Relaxed point defects in CuInSnSe4 (I-4)

Each is one defect in a periodic cell, named by the atoms that it adds and removes. Nearby atoms may have rearranged, and its site needn't be the most stable one. Unless it was free, the lattice is the bulk crystal's, which may come from another functional.

One interstitial Be atom (BeCu8In8Se32Sn8), relaxed in r2SCAN:
57
Lattice="-11.5549 0 0 0 -11.5549 0 -5.7774 -5.7774 11.3525" pbc="T T T"
Se -7.595 -10.576 1.444
Se -1.426 -10.258 1.427
Se -10.125 -7.042 1.43
Se -4.19 -6.877 1.442
Se -1.617 -4.637 1.448
Se -7.229 -4.482 1.426
Se -4.382 -1.26 1.426
Se -9.772 -0.947 1.441
Sn -5.925 -8.734 2.6
Sn -11.49 -2.743 2.607
Sn -11.582 -8.63 2.8
Sn -5.784 -2.891 2.798
Be -2.91 -5.751 2.857
Se -13.198 -12.951 4.138
Se -4.207 -10.083 4.115
Se -7.451 -7.179 4.141
Se -9.955 -4.305 4.129
Se -13.23 -7.133 4.244
Se -7.327 -13.06 4.28
Se -10.056 -10.004 4.31
Se -4.152 -4.383 4.259
In -5.715 -11.494 5.647
Cu -14.361 -14.362 5.673
In -11.672 -11.568 5.676
Cu -3.017 -8.702 5.672
Cu -8.667 -8.563 5.683
In -5.899 -5.9 5.706
In -11.484 -5.619 5.691
Cu -8.71 -2.935 5.679
Se -10.138 -13.155 7.097
Se -4.32 -13.13 7.141
Se -7.235 -9.913 7.088
Se -13.058 -9.914 7.153
Se -4.372 -7.41 7.168
Se -10.135 -7.323 7.159
Se -7.244 -4.175 7.158
Se -13.009 -4.111 7.16
Sn -8.676 -11.539 8.442
Sn -14.46 -5.767 8.49
Sn -14.475 -11.522 8.578
Sn -8.694 -5.746 8.599
Se -16.13 -15.813 9.726
Se -10.331 -10.043 9.728
Se -12.791 -7.26 9.745
Se -7.026 -13.026 9.751
Se -10.316 -15.829 9.999
Se -12.851 -12.992 9.956
Se -16.096 -10.052 9.965
Se -7.07 -7.217 9.994
Cu -17.215 -17.284 11.335
In -14.505 -14.531 11.323
In -8.592 -14.37 11.332
Cu -5.825 -11.634 11.31
Cu -11.524 -11.438 11.298
In -8.776 -8.704 11.324
In -14.416 -8.549 11.335
Cu -11.701 -5.79 11.347

One interstitial Be atom (BeCu8In8Se32Sn8, charge +1, atomic moments summing to 0.7 μB), relaxed in r2SCAN:
57
Lattice="-11.5549 0 0 0 -11.5549 0 -5.7774 -5.7774 11.3525" pbc="T T T"
Se -1.454 -10.263 1.431
Se -10.134 -7.022 1.425
Se -4.247 -6.929 1.419
Se -1.565 -4.58 1.428
Se -7.24 -4.49 1.428
Se -4.351 -1.251 1.428
Se -7.384 -10.38 1.46
Se -9.983 -1.139 1.457
Sn -5.861 -8.694 2.788
Sn -11.578 -8.637 2.776
Be -2.912 -5.751 2.809
Sn -5.792 -2.875 2.77
Sn -11.527 -2.802 2.792
Se -7.349 -13.039 4.238
Se -13.213 -12.923 4.169
Se -4.171 -10.128 4.159
Se -7.459 -7.151 4.167
Se -13.239 -7.131 4.209
Se -4.141 -4.378 4.215
Se -9.927 -4.343 4.162
Se -10.028 -10.023 4.255
Cu -14.372 -14.378 5.666
In -11.632 -11.522 5.689
In -5.747 -11.536 5.673
Cu -3.01 -8.682 5.669
Cu -8.68 -8.584 5.669
In -5.861 -5.852 5.714
In -11.518 -5.66 5.707
Cu -8.702 -2.912 5.668
Se -4.323 -13.16 7.14
Se -10.136 -13.148 7.092
Se -13.056 -9.892 7.146
Se -7.241 -9.915 7.082
Se -10.143 -7.349 7.148
Se -7.237 -4.152 7.141
Se -4.364 -7.393 7.166
Se -13.015 -4.118 7.157
Sn -14.47 -11.528 8.543
Sn -8.679 -11.537 8.451
Sn -14.461 -5.76 8.514
Sn -8.69 -5.749 8.554
Se -16.111 -15.834 9.804
Se -7.03 -13.018 9.759
Se -10.334 -10.056 9.752
Se -12.814 -7.236 9.814
Se -10.314 -15.836 9.935
Se -12.841 -12.992 9.907
Se -16.103 -10.064 9.904
Se -7.069 -7.221 9.933
Cu -17.279 -17.307 11.342
In -14.479 -14.474 11.326
In -8.599 -14.401 11.292
Cu -5.818 -11.618 11.289
Cu -11.561 -11.45 11.287
In -8.769 -8.671 11.288
In -14.45 -8.601 11.325
Cu -11.644 -17.326 11.351
